Relaxed structures from a DFT study of a free-standing (111) film of 2 cation layers cut from rhombohedral (R3) HfO2; indexed on a 5.1 × 5.1 × 5.1 Å cell, bare, faces named by its polarization as cut

They can include metastable forms, forms that only their symmetry keeps from distorting, and reference structures, such as a clean host or a free molecule. Many lattices were held, and may come from another functional. Learned potentials proposed many of the starting structures, and made any amorphous part.

A film (8 Hf and 16 O atoms), relaxed in r2SCAN+rVV10:
24
Lattice="7.1319 0 0 3.5659 6.1764 0 0 0 18.4" pbc="T T F"
O 5.369 3.101 7.024
O 8.896 3.101 7.024
O 3.566 6.176 6.992
O 7.132 6.153 7.022
Hf 1.776 1.025 7.801
Hf 5.356 1.025 7.802
Hf 3.566 4.126 7.8
Hf 7.132 4.118 7.777
O 7.132 2.03 8.54
O 3.566 2.058 8.503
O 5.324 5.162 8.542
O 8.939 5.163 8.542
O 1.807 1.044 9.893
O 5.326 1.044 9.894
O 3.566 4.09 9.892
O 7.133 4.116 9.854
Hf 3.566 2.059 10.603
Hf 7.133 2.067 10.625
Hf 5.357 5.142 10.626
Hf 8.908 5.143 10.626
O 5.371 3.102 11.407
O 8.894 3.101 11.408
O 3.567 6.175 11.376
O 7.132 6.151 11.406

A film (8 Hf and 16 O atoms), relaxed in r2SCAN+rVV10:
24
Lattice="7.1319 0 0 3.5659 6.1764 0 0 0 19.3" pbc="T T F"
O 8.15 2.774 6.979
O 7.682 5.944 7.214
O 5.396 3.226 7.411
O 6.971 0.025 7.697
Hf 7.199 4.177 7.977
Hf 5.159 1.194 8.123
Hf 1.444 1.316 8.246
O 3.34 2.191 8.271
Hf 3.842 4.236 8.33
O 5.546 5.391 8.874
O 8.998 4.375 9.058
O 6.947 2.221 9.245
O 4.761 0.691 10.071
O 1.919 1.321 10.278
O 3.962 4.048 10.401
O 7.109 4.346 10.86
Hf 9.133 5.011 10.941
Hf 5.464 5.579 11
Hf 7.294 2.297 11.267
Hf 3.704 2 11.409
O 7.114 0.131 11.586
O 1.975 3.211 11.981
O 5.501 2.469 12.12
O 3.099 0.374 12.321

A film (8 Hf and 16 O atoms), relaxed in r2SCAN+rVV10:
24
Lattice="7.1319 0 0 3.5659 6.1764 0 0 0 19.1" pbc="T T F"
O 8.204 2.844 7.003
O 7.624 5.891 7.231
O 5.441 3.197 7.406
O 10.555 6.163 7.459
Hf 5.217 1.158 7.974
Hf 1.482 1.257 8.123
O 3.338 2.157 8.148
Hf 7.21 4.15 8.089
Hf 3.794 4.193 8.24
O 5.454 5.4 8.789
O 7.007 2.004 9.144
O 9.071 4.498 9.142
O 4.807 0.795 9.923
O 1.969 1.226 10.283
O 4.19 3.799 10.251
O 6.99 4.139 10.442
Hf 5.437 5.436 10.848
Hf 8.802 5.174 11.032
Hf 7.304 2.174 11.141
Hf 3.764 2.031 11.23
O 10.666 6.153 11.472
O 1.902 3.218 11.86
O 7.124 6.167 11.97
O 5.539 2.348 12.097

A film (8 Hf and 16 O atoms), relaxed in r2SCAN+rVV10:
24
Lattice="7.1319 0 0 3.5659 6.1764 0 0 0 18.4" pbc="T T F"
O 1.808 3.016 7.036
O 5.297 3.062 6.976
O 3.591 6.103 7.035
O 7.079 6.149 6.976
Hf 1.784 0.97 7.764
Hf 5.323 0.985 7.808
Hf 3.568 4.059 7.763
Hf 7.106 4.074 7.808
O 7.072 2.034 8.488
O 8.855 5.124 8.489
O 3.597 1.982 8.56
O 5.38 5.072 8.561
O 1.728 1.004 9.84
O 3.511 4.091 9.839
O 5.385 0.95 9.911
O 7.168 4.037 9.91
Hf 3.54 2.015 10.636
Hf 7.134 1.999 10.592
Hf 5.323 5.103 10.636
Hf 8.917 5.087 10.592
O 1.812 3.014 11.424
O 5.3 3.059 11.365
O 3.595 6.101 11.423
O 7.083 6.146 11.364
